Relaxed structures: Zn0.375Cd0.625Se/Cd0.0625Mg0.9375S0.4375Se0.5625 on InP(001)

Each layer is strained to the substrate's lattice, and an alloy is one quasirandom cell.

Bulk Cd0.0625Mg0.9375S0.4375Se0.5625, strained in its (001) plane (1 Cd, 15 Mg, 7 S and 9 Se atoms), relaxed in r2SCAN+rVV10:
32
Lattice="8.3226 0 0 0 8.3226 0 0 0 11.4419" pbc="T T T"
Mg 4.165 4.222 0.628
Mg 8.319 4.162 0.692
Mg 4.104 8.244 0.723
Mg 0.056 8.32 0.8
Se 2.102 4.233 2.143
S 2.104 8.234 2.149
Se 6.22 4.187 2.176
Se 6.217 8.297 2.182
Cd 2.146 2.02 3.585
Mg 6.167 2.077 3.625
Mg 6.241 6.247 3.713
Mg 2.082 6.301 3.665
S 0.012 6.283 5.03
S 4.15 6.275 5.029
Se 8.281 2.048 5.072
S 4.209 2.05 5.089
Mg 4.162 4.178 6.33
Mg 0 4.239 6.389
Mg 4.164 8.307 6.443
Mg 8.32 8.254 6.517
Se 2.101 4.179 7.831
S 2.103 8.29 7.815
S 6.22 8.304 7.828
Se 6.223 4.206 7.85
Mg 2.083 2.006 9.192
Mg 6.24 2.02 9.211
Mg 2.143 6.301 9.27
Mg 6.181 6.337 9.301
Se 0.01 2.042 10.697
Se 4.151 2.039 10.704
Se 0.011 6.28 10.696
S 4.152 6.271 10.694

A superlattice of the two layers (17 Cd, 22 Mg, 11 S, 37 Se and 9 Zn atoms), relaxed in r2SCAN:
96
Lattice="8.3226 0 0 0 8.3226 0 0 0 35.207" pbc="T T T"
Cd 4.169 0.035 0.783
Zn 8.316 0.003 0.772
Cd 4.156 4.139 0.753
Cd 0.01 4.199 0.781
Se 1.964 0.113 2.243
Se 6.36 0.103 2.259
Se 2.091 4.056 2.381
Se 6.236 4.058 2.374
Zn 2.043 2.041 3.784
Zn 6.282 2.045 3.782
Cd 2.044 6.291 3.77
Cd 6.281 6.279 3.782
Se 4.163 1.95 5.097
Se 0.001 2.073 5.22
Se 4.16 6.337 5.309
Se 0.006 6.228 5.417
Zn 0.003 0.032 6.654
Zn 4.162 0.035 6.653
Zn 0.005 4.105 6.674
Cd 4.162 4.083 6.677
Se 2.08 0.016 7.997
Se 6.246 0.015 7.993
Se 1.961 4.152 8.139
Se 6.366 4.153 8.135
Cd 2.029 2.031 9.686
Cd 6.296 2.031 9.681
Cd 2.03 6.298 9.69
Cd 6.294 6.299 9.686
Se 4.164 2.075 11.201
Se 4.164 6.242 11.25
Se 8.322 1.951 11.352
Se 8.322 6.371 11.404
Cd 4.159 0.025 12.843
Cd 4.168 4.13 12.833
Cd 8.316 4.134 12.827
Zn 0.001 0.033 12.87
Se 1.977 0.105 14.338
Se 6.343 0.112 14.334
Se 2.079 4.044 14.43
Se 6.243 4.051 14.45
Cd 2.049 6.261 15.844
Zn 6.264 2.046 15.868
Zn 2.057 2.052 15.859
Cd 6.271 6.282 15.851
Se 4.153 2.033 17.217
Se 0.006 2.053 17.269
Se 4.157 6.255 17.407
Se 0.001 6.248 17.482
Mg 4.103 0.024 18.838
Mg 4.174 4.108 18.758
Mg 8.309 4.1 18.827
Mg 0.054 0.04 18.88
S 2.093 8.272 20.244
Se 6.225 0.012 20.278
Se 6.219 4.14 20.308
Se 2.101 4.196 20.257
Cd 2.128 2.015 21.738
Mg 2.086 6.311 21.732
Mg 6.178 2.058 21.781
Mg 6.238 6.258 21.774
S 0.011 6.279 23.101
S 4.151 6.278 23.102
S 4.208 2.041 23.214
Se 8.276 2.039 23.229
Mg 4.161 4.186 24.412
Mg 0.002 4.258 24.494
Mg 4.168 8.291 24.542
Mg 8.321 8.217 24.625
Se 2.108 4.187 25.92
Se 6.215 4.192 25.933
S 2.11 8.29 25.912
S 6.216 8.288 25.923
Mg 2.091 2.013 27.284
Mg 6.232 2.007 27.299
Mg 2.157 6.304 27.357
Mg 6.166 6.313 27.372
Se 0.005 6.277 28.745
Se 0.009 2.048 28.777
Se 4.153 2.057 28.805
S 4.156 6.271 28.775
Mg 4.172 4.248 30.171
Mg 8.312 4.18 30.2
Mg 4.107 8.241 30.236
Mg 0.052 8.305 30.291
S 2.095 8.219 31.639
Se 6.24 4.223 31.703
Se 2.082 4.288 31.657
Se 6.223 8.282 31.68
Cd 2.127 2.036 33.021
Mg 6.183 2.078 33.084
Mg 2.062 6.337 33.216
Mg 6.26 6.275 33.26
Se 8.283 1.987 34.536
S 4.204 2.08 34.477
S 4.149 6.258 34.529
S 0.011 6.381 34.624
